Relaxed surfaces of LuBi2Na3Te6 (C2/m)

Miller indices refer to the conventional cell with roughly a = 7.7 Å, b = 13.3 Å, c = 7.9 Å, beta = 108.9°. A slab's termination, or an adsorbate's site, needn't be the most stable one. Unless it was free, the lattice is the bulk crystal's, which may come from another functional.

A (10-1) slab (8 Bi, 4 Lu, 12 Na and 24 Te atoms), relaxed in r2SCAN+rVV10:
48
Lattice="9.035 0 0 0 13.2774 0 0 0 24.9364" pbc="T T F"
Te 4.787 4.505 7.513
Te 4.787 8.772 7.513
Te 4.686 0 7.601
Na 2.371 2.349 7.702
Na 2.371 10.929 7.702
Te 0.085 0 7.758
Te 8.984 4.567 7.751
Te 8.984 8.71 7.751
Bi 6.782 2.198 7.909
Na 2.422 6.639 7.903
Bi 6.782 11.079 7.909
Lu 6.781 6.639 8.091
Lu 0.117 0 10.717
Na 4.49 0 10.725
Na 4.536 4.337 10.651
Na 4.536 8.94 10.651
Te 6.928 2.132 10.846
Bi 0.074 4.46 10.808
Bi 0.074 8.818 10.808
Te 6.928 11.146 10.846
Te 2.18 2.21 10.901
Te 2.18 11.068 10.901
Te 6.798 6.639 10.997
Te 2.257 6.639 11.124
Te 8.944 0 13.813
Te 4.403 0 13.939
Te 9.021 4.429 14.035
Te 9.021 8.848 14.035
Bi 2.092 2.179 14.129
Te 4.274 4.507 14.09
Te 4.274 8.77 14.09
Bi 2.092 11.099 14.129
Lu 2.05 6.639 14.219
Na 6.712 6.639 14.212
Na 6.666 2.302 14.285
Na 6.666 10.976 14.285
Lu 4.42 0 16.846
Na 8.779 0 17.034
Bi 4.419 4.441 17.027
Bi 4.419 8.837 17.027
Te 2.217 2.072 17.185
Na 8.83 4.29 17.234
Te 2.081 6.639 17.179
Na 8.83 8.987 17.234
Te 2.217 11.206 17.185
Te 6.516 6.639 17.335
Te 6.414 2.134 17.423
Te 6.414 11.144 17.423

A (131) slab (8 Bi, 4 Lu, 12 Na and 24 Te atoms), relaxed in r2SCAN+rVV10 with the first 24 atoms held:
48
Lattice="10.0617 0 0 -4.2226 11.92 0 0 0 24.9609" pbc="T T F"
Na 9.831 0.059 10.828
Te 4.832 5.028 10.781
Te 2.895 0.98 10.879
Bi 5.83 2.065 10.889
Na 1.783 4.056 10.9
Bi 7.797 6.046 10.911
Te 0.67 7.131 10.921
Te 6.856 9.029 10.865
Lu -0.329 10.016 10.9
Te 2.548 11.002 10.935
Te 8.795 3.083 11.019
Na 3.796 8.052 10.972
Te -0.363 10.036 13.942
Te 5.883 2.117 14.026
Na 4.636 5.066 13.989
Te 7.761 5.988 14.04
Bi 0.635 7.073 14.05
Te 9.759 0.219 14.082
Na 2.823 1.14 14.133
Lu 8.76 3.103 14.061
Te 1.576 4.09 14.096
Na 6.649 9.063 14.061
Bi 2.602 11.054 14.072
Te 3.6 8.091 14.18
Te 2.025 4.023 7.6
Te 3.882 7.862 7.636
Te 10.019 0.023 7.669
Na 0.738 6.97 7.726
Na 2.735 10.933 7.721
Te 5.836 2.17 7.758
Na -1.046 3.067 7.824
Te 7.688 5.993 7.761
Bi 2.826 1.091 7.93
Lu 4.808 5.037 7.914
Bi 6.678 9.025 7.919
Te -0.314 10.003 7.909
Bi 9.829 0.108 17.031
Bi 1.754 4.094 17.042
Lu 3.623 8.082 17.047
Te 8.746 3.116 17.051
Na -0.584 10.051 17.137
Na 5.697 2.185 17.24
Na 7.694 6.148 17.235
Te 0.744 7.126 17.2
Te 2.595 10.949 17.203
Te 2.636 1.176 17.292
Te 4.55 5.257 17.325
Te 6.407 9.095 17.361

A (001) slab (8 Bi, 4 Lu, 12 Na and 24 Te atoms), relaxed in r2SCAN+rVV10:
48
Lattice="7.6649 0 0 0.0046 13.2733 0 0 0 30.1443" pbc="T T F"
Na 1.363 2.086 8.123
Na 5.231 8.981 8.106
Na 5.05 4.515 8.181
Te 0.01 4.362 9.536
Te 3.947 2.132 9.567
Te 3.749 6.776 9.556
Te 0.136 8.874 9.584
Te 3.747 11.05 9.623
Te 7.588 13.264 9.606
Lu 6.41 2.199 11.34
Bi 6.418 6.711 11.278
Bi 6.317 11.039 11.313
Bi 2.627 4.383 11.363
Lu 2.555 8.898 11.401
Bi 2.448 13.215 11.386
Te 5.153 0.076 13.102
Te 1.215 2.262 13.105
Te 5.148 4.361 13.087
Te 1.319 6.677 13.078
Te 5.062 8.813 13.112
Te 1.308 11.012 13.173
Na 3.924 11.155 15.047
Na 7.647 0.032 15.08
Na 3.781 2.146 15.052
Na 0.054 4.49 15.092
Na 3.853 6.604 15.064
Na 7.58 8.755 15.098
Te 2.62 4.375 17.039
Te 6.346 6.56 17.043
Te 2.531 8.898 16.971
Te 6.442 11.097 17.033
Te 6.351 2.275 17.057
Te 2.521 13.233 17.066
Lu 1.285 11.012 18.743
Bi 1.207 2.254 18.781
Lu 5.089 4.438 18.804
Bi 1.392 6.695 18.758
Bi 5.188 8.871 18.831
Bi 5.086 13.199 18.867
Te 3.916 6.646 20.538
Te 0.092 8.86 20.522
Te 3.825 2.274 20.609
Te 7.552 4.505 20.577
Te 3.703 11.036 20.56
Te 0.091 13.134 20.588
Na 6.449 2.121 21.963
Na 2.472 4.55 22.021
Na 6.274 10.929 22.039

A (11-2) slab (6 Bi, 3 Lu, 9 Na and 18 Te atoms), relaxed in r2SCAN+rVV10 with the first 12 atoms held:
36
Lattice="7.6649 0 0 1.2813 13.3373 0 0 0 25.9705" pbc="T T F"
Te 5.08 8.268 11.328
Lu 3.835 5.504 11.58
Te 2.589 2.741 11.832
Na 2.647 13.132 12.227
Te 1.246 10.216 12.615
Bi 7.681 7.345 12.821
Te 6.32 4.526 13.036
Na 5.111 1.587 13.434
Te 5.184 11.986 13.833
Bi 3.823 9.167 14.048
Te 2.593 6.297 14.254
Na 1.192 3.38 14.642
Te 1.02 2.453 7.586
Te 7.893 10.597 7.848
Na 6.694 7.752 8.476
Lu 1.437 13.068 8.505
Te 4.993 4.777 8.889
Bi 3.482 1.842 9.208
Te 3.971 12.296 9.53
Na 2.422 9.45 9.683
Bi 7.419 3.656 10.181
Te 1.321 6.47 10.188
Na 6.562 11.038 10.575
Te 6.338 0.801 10.74
Te 7.671 0.421 15.062
Lu 7.695 10.978 15.356
Te 6.357 8.256 15.612
Na 5.249 5.233 15.841
Te 3.859 2.317 16.398
Bi 4.171 12.741 16.474
Te 2.458 9.944 16.797
Na 1.207 7.018 16.858
Bi 6.483 1.679 17.452
Te 7.659 4.28 17.499
Te 6.556 11.844 18.002
Na 5.055 9.268 18.164
